Relaxed surfaces of NbPO5 (P4/n)

Miller indices refer to the conventional cell with roughly a = 6.4 Å, c = 4.1 Å. A slab's termination, or an adsorbate's site, needn't be the most stable one. Unless it was free, the lattice is the bulk crystal's, which may come from another functional.

A (001) slab (6 Nb, 30 O and 6 P atoms), relaxed in r2SCAN+rVV10:
42
Lattice="6.4358 0 0 0 6.4358 0 0 0 28.783" pbc="T T F"
O 1.609 1.609 7.288
Nb 1.609 1.609 8.969
O 3.59 1.502 9.308
O 6.063 1.716 9.308
O 1.716 3.59 9.308
O 1.502 6.063 9.308
P 4.827 1.609 10.178
P 1.609 4.827 10.178
O 4.924 0.335 11.056
O 4.729 2.883 11.056
O 0.335 4.729 11.056
O 2.883 4.924 11.056
O 1.609 1.609 11.473
Nb 4.827 4.827 11.478
Nb 1.609 1.609 13.205
O 4.827 4.827 13.208
O 3.582 1.498 13.507
O 6.071 1.72 13.507
O 1.72 3.582 13.507
O 1.498 6.071 13.507
P 4.827 1.609 14.392
P 1.609 4.827 14.392
O 4.938 0.364 15.276
O 4.715 2.853 15.276
O 0.364 4.715 15.276
O 2.853 4.938 15.276
O 1.609 1.609 15.575
Nb 4.827 4.827 15.578
Nb 1.609 1.609 17.305
O 4.827 4.827 17.311
O 3.553 1.511 17.727
O 6.1 1.707 17.727
O 1.707 3.553 17.727
O 1.511 6.1 17.727
P 4.827 1.609 18.605
P 1.609 4.827 18.605
O 4.933 0.372 19.475
O 4.72 2.845 19.475
O 0.372 4.72 19.475
O 2.845 4.933 19.475
Nb 4.827 4.827 19.814
O 4.827 4.827 21.495

A (001) slab (10 Nb, 50 O and 10 P atoms), relaxed in r2SCAN+rVV10 with the first 26 atoms held:
70
Lattice="6.4358 0 0 0 6.4358 0 0 0 36.9454" pbc="T T F"
O 5 0.361 15.277
O 4.653 2.857 15.277
O 0.361 4.653 15.277
O 2.857 5 15.277
Nb 4.827 4.827 15.535
O 1.609 1.609 15.552
Nb 1.609 1.609 17.329
O 4.827 4.827 17.312
O 3.579 1.435 17.587
O 6.075 1.782 17.587
O 1.782 3.579 17.587
O 1.435 6.075 17.587
P 4.827 1.609 18.473
P 1.609 4.827 18.473
O 5 0.361 19.358
O 4.653 2.857 19.358
O 0.361 4.653 19.358
O 2.857 5 19.358
O 1.609 1.609 19.634
Nb 4.827 4.827 19.617
Nb 1.609 1.609 21.41
O 4.827 4.827 21.393
O 3.579 1.435 21.668
O 6.075 1.782 21.668
O 1.782 3.579 21.668
O 1.435 6.075 21.668
O 1.609 1.609 7.336
Nb 1.609 1.609 9.017
O 3.592 1.486 9.345
O 6.062 1.732 9.345
O 1.732 3.592 9.345
O 1.486 6.062 9.345
P 4.827 1.609 10.213
P 1.609 4.827 10.213
O 4.94 0.333 11.088
O 4.714 2.885 11.088
O 0.333 4.714 11.088
O 2.885 4.94 11.088
O 1.609 1.609 11.512
Nb 4.827 4.827 11.506
O 4.827 4.827 13.243
Nb 1.609 1.609 13.253
O 3.588 1.44 13.518
O 6.065 1.778 13.518
O 1.778 3.588 13.518
O 1.44 6.065 13.518
P 4.827 1.609 14.399
P 1.609 4.827 14.399
P 4.827 1.609 22.546
P 1.609 4.827 22.546
O 4.996 0.371 23.427
O 4.658 2.847 23.427
O 0.371 4.658 23.427
O 2.847 4.996 23.427
O 1.609 1.609 23.703
Nb 4.827 4.827 23.692
Nb 1.609 1.609 25.439
O 4.827 4.827 25.433
O 3.551 1.496 25.857
O 6.103 1.722 25.857
O 1.722 3.551 25.857
O 1.496 6.103 25.857
P 4.827 1.609 26.733
P 1.609 4.827 26.733
O 4.95 0.374 27.601
O 4.703 2.844 27.601
O 0.374 4.703 27.601
O 2.844 4.95 27.601
Nb 4.827 4.827 27.928
O 4.827 4.827 29.61
